Relaxed structures: Cu3Al with Au on 5 of 18 Cu sites

The cell and atoms relaxed within their starting symmetry. The learned potential PET-MAD chose the sites of any additives.

The crystal (Al6Au5Cu13), relaxed in r2SCAN:
24
Lattice="6.3452 0.014 -0.0143 2.9432 6.1998 0.0226 0.4706 1.3232 8.164" pbc="T T T"
Au 5.764 1.423 0.23
Cu 6.607 5.92 0.373
Al 4.091 5.666 0.885
Au 2.022 3.977 1.126
Cu 5.72 3.734 1.539
Al 3.727 2.029 1.804
Cu 1.158 1.727 2.286
Cu 8.461 6.242 2.566
Au 5.81 5.988 2.966
Cu 3.724 4.315 3.158
Al 7.493 4.04 3.645
Au 5.431 2.376 3.857
Cu 2.793 2.057 4.332
Al 3.768 6.606 4.591
Cu 7.447 6.347 5.074
Cu 5.511 4.659 5.302
Au 2.852 4.369 5.681
Cu 7.175 2.643 5.888
Al 4.523 2.398 6.36
Cu 5.438 6.939 6.586
Cu 9.212 6.69 6.989
Al 7.132 5.004 7.247
Cu 4.59 4.76 7.692
Cu 2.545 2.936 7.937
